Relaxed structures from a DFT study of the Ru adatom on Ru/Si-terminated CsCl-type RuSi(110)

They can include metastable forms and reference structures, such as a clean host or a free molecule. Learned potentials proposed many of the starting structures, and made any amorphous part.

The clean face (5 Ru and 5 Si atoms), relaxed in r2SCAN with the first 4 atoms held:
10
Lattice="2.9138 0 0 0 4.1207 0 0 0 23" pbc="T T F"
Ru 0 0 6.5
Si 1.457 2.06 6.5
Si 1.457 0 8.56
Ru 0 2.06 8.56
Ru 0 0 10.599
Si 1.457 2.06 10.617
Ru 0 2.06 12.622
Si 1.457 0 12.722
Ru 0 0 14.649
Si 1.457 2.06 14.777

A slab (40 Ru and 40 Si atoms), relaxed in r2SCAN with the first 32 atoms held:
80
Lattice="5.8275 -8.2413 0 5.8275 8.2413 0 0 0 23" pbc="T T F"
Si 4.371 -6.181 6.5
Ru 2.914 -4.121 6.5
Ru 5.828 -4.121 6.5
Si 1.457 -2.06 6.5
Si 4.371 -2.06 6.5
Si 7.284 -2.06 6.5
Ru 0 0 6.5
Ru 2.914 0 6.5
Ru 5.828 0 6.5
Ru 8.741 0 6.5
Si 1.457 2.06 6.5
Si 4.371 2.06 6.5
Si 7.284 2.06 6.5
Ru 2.914 4.121 6.5
Ru 5.828 4.121 6.5
Si 4.371 6.181 6.5
Ru 5.827 -6.181 8.56
Si 4.371 -4.121 8.56
Si 7.284 -4.121 8.56
Ru 2.914 -2.06 8.56
Ru 5.828 -2.06 8.56
Ru 8.741 -2.06 8.56
Si 1.457 0 8.56
Si 4.371 0 8.56
Si 7.284 0 8.56
Si 10.198 0 8.56
Ru 2.914 2.06 8.56
Ru 5.828 2.06 8.56
Ru 8.741 2.06 8.56
Si 4.371 4.121 8.56
Si 7.284 4.121 8.56
Ru 5.828 6.181 8.56
Si 4.371 -6.181 10.617
Ru 2.914 -4.121 10.601
Ru 5.828 -4.121 10.601
Si 1.457 -2.06 10.617
Si 4.371 -2.06 10.617
Si 7.284 -2.06 10.617
Ru 0 0 10.601
Ru 2.914 0 10.601
Ru 5.828 0 10.601
Ru 8.741 0 10.601
Si 1.457 2.06 10.617
Si 4.371 2.06 10.617
Si 7.284 2.06 10.617
Ru 2.914 4.121 10.601
Ru 5.828 4.121 10.601
Si 4.371 6.181 10.617
Ru 5.827 -6.181 12.624
Ru 2.914 -2.06 12.624
Ru 5.828 -2.06 12.624
Ru 8.741 -2.06 12.624
Ru 2.914 2.06 12.624
Ru 5.828 2.06 12.624
Ru 8.741 2.06 12.624
Ru 5.828 6.181 12.624
Si 4.371 -4.121 12.724
Si 7.284 -4.121 12.724
Si 1.457 0 12.724
Si 4.371 0 12.724
Si 7.284 0 12.724
Si 10.198 0 12.724
Si 4.371 4.121 12.724
Si 7.284 4.121 12.724
Ru 2.914 -4.121 14.651
Ru 5.828 -4.121 14.651
Ru 0 0 14.651
Ru 2.914 0 14.651
Ru 5.828 0 14.651
Ru 8.741 0 14.651
Ru 2.914 4.121 14.651
Ru 5.828 4.121 14.651
Si 4.371 -6.181 14.781
Si 1.457 -2.06 14.781
Si 4.371 -2.06 14.781
Si 7.284 -2.06 14.781
Si 1.457 2.06 14.781
Si 4.371 2.06 14.781
Si 7.284 2.06 14.781
Si 4.371 6.181 14.781

A slab (41 Ru and 40 Si atoms), relaxed in r2SCAN with the first 32 atoms held:
81
Lattice="5.8275 -8.2413 0 5.8275 8.2413 0 0 0 23" pbc="T T F"
Si 4.371 -6.181 6.5
Ru 2.914 -4.121 6.5
Ru 5.828 -4.121 6.5
Si 1.457 -2.06 6.5
Si 4.371 -2.06 6.5
Si 7.284 -2.06 6.5
Ru 0 0 6.5
Ru 2.914 0 6.5
Ru 5.828 0 6.5
Ru 8.741 0 6.5
Si 1.457 2.06 6.5
Si 4.371 2.06 6.5
Si 7.284 2.06 6.5
Ru 2.914 4.121 6.5
Ru 5.828 4.121 6.5
Si 4.371 6.181 6.5
Ru 5.827 -6.181 8.56
Si 4.371 -4.121 8.56
Si 7.284 -4.121 8.56
Ru 2.914 -2.06 8.56
Ru 5.828 -2.06 8.56
Ru 8.741 -2.06 8.56
Si 1.457 0 8.56
Si 4.371 0 8.56
Si 7.284 0 8.56
Si 10.198 0 8.56
Ru 2.914 2.06 8.56
Ru 5.828 2.06 8.56
Ru 8.741 2.06 8.56
Si 4.371 4.121 8.56
Si 7.284 4.121 8.56
Ru 5.828 6.181 8.56
Ru 5.831 -8.233 10.617
Si 4.383 -6.181 10.622
Si 7.284 -6.176 10.621
Ru 2.919 -4.129 10.575
Ru 5.833 -4.12 10.608
Ru 8.736 -4.121 10.607
Si 4.372 -2.06 10.611
Si 10.196 -2.06 10.611
Si 7.284 -2.048 10.629
Ru 2.91 0.01 10.616
Ru 5.821 -0.001 10.585
Ru 8.748 0 10.585
Si 4.359 2.061 10.622
Si 7.284 2.057 10.626
Ru 5.822 4.113 10.575
Si 7.284 6.169 10.62
Ru 2.909 -2.105 12.601
Ru 5.823 -2.03 12.62
Ru 8.745 -2.031 12.62
Ru 5.821 2.059 12.595
Ru 8.748 2.059 12.597
Ru 5.831 6.136 12.602
Ru 5.839 -6.161 12.668
Si 4.342 -4.126 12.688
Si 1.457 -0.013 12.74
Si 4.371 -0.004 12.711
Si 7.284 0.018 12.728
Si 10.197 -0.005 12.71
Ru 2.902 2.081 12.668
Si 4.398 4.115 12.688
Si 7.284 4.101 12.717
Si 7.284 -4.102 12.751
Ru 2.942 -0.115 14.628
Ru 5.806 4.061 14.645
Ru 8.762 4.064 14.645
Ru 5.799 8.128 14.627
Ru 5.821 -3.977 14.678
Ru 8.747 -3.975 14.679
Si 7.282 -1.924 14.729
Ru 5.803 0.057 14.653
Ru 8.764 0.054 14.653
Si 7.286 2.052 14.737
Si 7.283 6.098 14.735
Si 4.589 -6.179 14.848
Si 4.357 -2.056 14.843
Si 4.389 6.184 14.843
Si 4.147 2.063 14.85
Ru 1.456 2.026 15.019
Si 7.284 -4.5 16.531

A slab (41 Ru and 40 Si atoms), relaxed in r2SCAN with the first 32 atoms held:
81
Lattice="5.8275 -8.2413 0 5.8275 8.2413 0 0 0 23" pbc="T T F"
Si 4.371 -6.181 6.5
Ru 2.914 -4.121 6.5
Ru 5.828 -4.121 6.5
Si 1.457 -2.06 6.5
Si 4.371 -2.06 6.5
Si 7.284 -2.06 6.5
Ru 0 0 6.5
Ru 2.914 0 6.5
Ru 5.828 0 6.5
Ru 8.741 0 6.5
Si 1.457 2.06 6.5
Si 4.371 2.06 6.5
Si 7.284 2.06 6.5
Ru 2.914 4.121 6.5
Ru 5.828 4.121 6.5
Si 4.371 6.181 6.5
Ru 5.827 -6.181 8.56
Si 4.371 -4.121 8.56
Si 7.284 -4.121 8.56
Ru 2.914 -2.06 8.56
Ru 5.828 -2.06 8.56
Ru 8.741 -2.06 8.56
Si 1.457 0 8.56
Si 4.371 0 8.56
Si 7.284 0 8.56
Si 10.198 0 8.56
Ru 2.914 2.06 8.56
Ru 5.828 2.06 8.56
Ru 8.741 2.06 8.56
Si 4.371 4.121 8.56
Si 7.284 4.121 8.56
Ru 5.828 6.181 8.56
Ru 5.832 -8.229 10.6
Ru 2.914 -4.121 10.584
Ru 5.832 -4.133 10.6
Ru 8.741 -4.117 10.604
Si 4.377 -2.062 10.611
Si 7.278 -2.059 10.611
Ru 2.914 -0.004 10.604
Ru 5.824 0.013 10.6
Ru 8.741 0 10.584
Si 1.474 2.06 10.64
Si 4.354 2.06 10.641
Si 7.288 2.06 10.609
Si 10.195 2.06 10.609
Ru 5.823 4.108 10.6
Si 4.377 6.183 10.611
Si 7.278 6.179 10.611
Ru 5.832 -6.181 12.638
Ru 2.914 -2.082 12.604
Ru 5.828 -2.06 12.602
Ru 8.741 -2.039 12.605
Ru 2.914 2.06 12.639
Ru 5.824 2.06 12.638
Ru 8.742 2.06 12.603
Ru 5.828 6.181 12.602
Si 4.367 -4.123 12.711
Si 7.288 0.003 12.711
Si 10.194 0.003 12.711
Si 7.288 4.118 12.711
Si 7.295 -4.108 12.75
Si 1.467 -0.013 12.75
Si 4.36 -0.013 12.75
Si 4.36 4.134 12.75
Ru 5.787 -4.082 14.644
Ru 5.867 -0.038 14.645
Ru 8.741 0.029 14.64
Ru 11.614 -0.038 14.644
Ru 8.741 4.092 14.64
Ru 5.867 4.159 14.645
Ru 8.741 -4.071 14.678
Ru 2.914 -0.05 14.679
Si 7.009 -6.18 14.842
Si 7.346 -2.082 14.756
Si 10.136 -2.082 14.756
Si 1.519 -2.038 14.756
Si 4.308 -2.039 14.756
Si 4.644 2.061 14.841
Si 7.301 2.06 14.828
Si 10.182 2.06 14.828
Ru 2.913 2.058 16.259

A slab (41 Ru and 40 Si atoms), relaxed in r2SCAN with the first 32 atoms held:
81
Lattice="5.8275 -8.2413 0 5.8275 8.2413 0 0 0 23" pbc="T T F"
Si 4.371 -6.181 6.5
Ru 2.914 -4.121 6.5
Ru 5.828 -4.121 6.5
Si 1.457 -2.06 6.5
Si 4.371 -2.06 6.5
Si 7.284 -2.06 6.5
Ru 0 0 6.5
Ru 2.914 0 6.5
Ru 5.828 0 6.5
Ru 8.741 0 6.5
Si 1.457 2.06 6.5
Si 4.371 2.06 6.5
Si 7.284 2.06 6.5
Ru 2.914 4.121 6.5
Ru 5.828 4.121 6.5
Si 4.371 6.181 6.5
Ru 5.827 -6.181 8.56
Si 4.371 -4.121 8.56
Si 7.284 -4.121 8.56
Ru 2.914 -2.06 8.56
Ru 5.828 -2.06 8.56
Ru 8.741 -2.06 8.56
Si 1.457 0 8.56
Si 4.371 0 8.56
Si 7.284 0 8.56
Si 10.198 0 8.56
Ru 2.914 2.06 8.56
Ru 5.828 2.06 8.56
Ru 8.741 2.06 8.56
Si 4.371 4.121 8.56
Si 7.284 4.121 8.56
Ru 5.828 6.181 8.56
Ru 5.831 -8.23 10.609
Si 4.376 -6.181 10.619
Ru 2.915 -4.117 10.598
Ru 5.83 -4.137 10.62
Si 4.365 -2.06 10.612
Si 7.284 -2.054 10.616
Ru 2.91 0.011 10.609
Ru 5.823 0.004 10.586
Ru 8.745 0.003 10.585
Si 1.457 2.058 10.629
Si 4.365 2.06 10.619
Si 7.285 2.061 10.608
Ru 2.912 4.104 10.62
Ru 5.827 4.124 10.598
Si 4.377 6.181 10.612
Si 7.284 6.178 10.616
Ru 2.919 -2.053 12.624
Ru 5.832 -2.044 12.603
Ru 8.737 -2.043 12.603
Ru 5.823 2.054 12.611
Ru 8.746 2.054 12.611
Ru 5.823 6.188 12.624
Ru 5.837 -6.207 12.694
Si 4.362 -4.117 12.705
Si 7.284 -4.099 12.727
Si 1.457 -0.02 12.733
Si 4.391 -0.005 12.69
Si 7.284 0.004 12.711
Si 10.177 -0.005 12.69
Ru 2.905 2.034 12.694
Si 4.38 4.124 12.705
Si 7.284 4.118 12.716
Ru 5.781 -4.027 14.642
Ru 8.788 -4.027 14.641
Ru 5.809 0.006 14.632
Ru 8.759 0.006 14.632
Ru 5.822 4.093 14.639
Ru 8.747 4.092 14.639
Si 7.285 -2.032 14.735
Ru 2.904 -0.069 14.726
Ru 5.836 8.172 14.726
Si 7.285 -5.884 14.806
Si 4.295 -2.043 14.804
Si 4.378 2.061 14.787
Si 7.284 2.053 14.759
Si 10.192 2.06 14.787
Si 7.285 6.087 14.814
Si 4.446 6.198 14.804
Ru 1.456 0.862 16.439

A slab (41 Ru and 40 Si atoms), relaxed in r2SCAN with the first 32 atoms held:
81
Lattice="5.8275 -8.2413 0 5.8275 8.2413 0 0 0 23" pbc="T T F"
Si 4.371 -6.181 6.5
Ru 2.914 -4.121 6.5
Ru 5.828 -4.121 6.5
Si 1.457 -2.06 6.5
Si 4.371 -2.06 6.5
Si 7.284 -2.06 6.5
Ru 0 0 6.5
Ru 2.914 0 6.5
Ru 5.828 0 6.5
Ru 8.741 0 6.5
Si 1.457 2.06 6.5
Si 4.371 2.06 6.5
Si 7.284 2.06 6.5
Ru 2.914 4.121 6.5
Ru 5.828 4.121 6.5
Si 4.371 6.181 6.5
Ru 5.827 -6.181 8.56
Si 4.371 -4.121 8.56
Si 7.284 -4.121 8.56
Ru 2.914 -2.06 8.56
Ru 5.828 -2.06 8.56
Ru 8.741 -2.06 8.56
Si 1.457 0 8.56
Si 4.371 0 8.56
Si 7.284 0 8.56
Si 10.198 0 8.56
Ru 2.914 2.06 8.56
Ru 5.828 2.06 8.56
Ru 8.741 2.06 8.56
Si 4.371 4.121 8.56
Si 7.284 4.121 8.56
Ru 5.828 6.181 8.56
Ru 5.825 -8.228 10.594
Ru 2.915 -4.101 10.59
Ru 5.831 -4.122 10.608
Ru 8.741 -4.12 10.592
Si 4.395 -2.06 10.637
Si 7.277 -2.06 10.619
Ru 2.915 -0.02 10.59
Ru 5.831 0.002 10.608
Ru 8.741 -0.001 10.592
Si 1.464 2.064 10.622
Si 4.359 2.052 10.609
Si 7.291 2.056 10.622
Si 10.187 2.069 10.609
Ru 5.825 4.107 10.594
Si 4.384 6.181 10.598
Si 7.279 6.181 10.603
Ru 5.816 -6.179 12.635
Ru 2.915 -2.06 12.62
Ru 8.783 -2.06 12.566
Ru 2.905 2.035 12.592
Ru 5.816 2.058 12.635
Ru 8.732 2.085 12.592
Ru 5.84 6.181 12.603
Si 4.367 -4.125 12.736
Ru 5.848 -2.06 12.655
Si 1.449 0.002 12.711
Si 4.367 0.005 12.736
Si 10.203 0.015 12.695
Si 4.376 4.105 12.695
Si 7.277 4.119 12.711
Si 7.266 -4.112 12.799
Si 7.266 -0.009 12.799
Ru 2.875 0.009 14.645
Ru 8.791 0.155 14.646
Ru 2.963 3.966 14.646
Ru 8.702 4.111 14.645
Ru 5.806 4.155 14.64
Ru 5.805 8.207 14.64
Si 7.221 -6.185 14.744
Ru 5.766 -4.134 14.713
Si 4.245 -2.061 14.715
Ru 5.765 0.014 14.713
Si 7.221 2.064 14.744
Si 4.442 -6.132 14.843
Si 10.159 -2.061 14.79
Si 4.442 2.012 14.843
Si 7.274 6.181 14.765
Ru 7.648 -2.06 14.944
Si 5.955 -2.06 16.374

A slab (41 Ru and 40 Si atoms), relaxed in r2SCAN with the first 32 atoms held:
81
Lattice="5.8275 -8.2413 0 5.8275 8.2413 0 0 0 23" pbc="T T F"
Si 4.371 -6.181 6.5
Ru 2.914 -4.121 6.5
Ru 5.828 -4.121 6.5
Si 1.457 -2.06 6.5
Si 4.371 -2.06 6.5
Si 7.284 -2.06 6.5
Ru 0 0 6.5
Ru 2.914 0 6.5
Ru 5.828 0 6.5
Ru 8.741 0 6.5
Si 1.457 2.06 6.5
Si 4.371 2.06 6.5
Si 7.284 2.06 6.5
Ru 2.914 4.121 6.5
Ru 5.828 4.121 6.5
Si 4.371 6.181 6.5
Ru 5.827 -6.181 8.56
Si 4.371 -4.121 8.56
Si 7.284 -4.121 8.56
Ru 2.914 -2.06 8.56
Ru 5.828 -2.06 8.56
Ru 8.741 -2.06 8.56
Si 1.457 0 8.56
Si 4.371 0 8.56
Si 7.284 0 8.56
Si 10.198 0 8.56
Ru 2.914 2.06 8.56
Ru 5.828 2.06 8.56
Ru 8.741 2.06 8.56
Si 4.371 4.121 8.56
Si 7.284 4.121 8.56
Ru 5.828 6.181 8.56
Ru 5.83 -8.228 10.594
Ru 2.914 -4.12 10.592
Ru 5.824 -4.122 10.608
Ru 8.74 -4.101 10.59
Si 4.378 -2.06 10.619
Si 7.26 -2.06 10.637
Ru 2.915 -0.001 10.592
Ru 5.824 0.002 10.608
Ru 8.741 -0.02 10.59
Si 1.469 2.069 10.609
Si 4.364 2.057 10.622
Si 7.296 2.052 10.609
Si 10.191 2.064 10.622
Ru 5.83 4.107 10.594
Si 4.376 6.181 10.603
Si 7.271 6.181 10.598
Ru 5.839 -6.179 12.634
Ru 2.872 -2.06 12.566
Ru 8.74 -2.06 12.621
Ru 8.75 2.035 12.592
Ru 2.923 2.086 12.592
Ru 5.839 2.058 12.635
Ru 5.815 6.181 12.603
Si 7.289 -4.125 12.736
Ru 5.808 -2.061 12.655
Si 1.452 0.015 12.695
Si 7.289 0.004 12.736
Si 10.206 0.002 12.711
Si 4.379 4.119 12.711
Si 7.28 4.105 12.695
Si 4.389 -4.112 12.799
Si 4.389 -0.009 12.799
Ru 8.78 0.009 14.645
Ru 2.865 0.154 14.646
Ru 8.692 3.966 14.646
Ru 2.953 4.112 14.645
Ru 5.85 4.155 14.64
Ru 5.85 8.207 14.64
Si 4.434 -6.185 14.744
Ru 5.89 -4.135 14.713
Si 7.41 -2.06 14.715
Ru 5.889 0.014 14.713
Si 4.434 2.064 14.744
Si 7.214 -6.133 14.843
Si 1.496 -2.06 14.79
Si 7.213 2.012 14.843
Si 4.382 6.181 14.765
Ru 4.007 -2.061 14.945
Si 5.7 -2.061 16.374
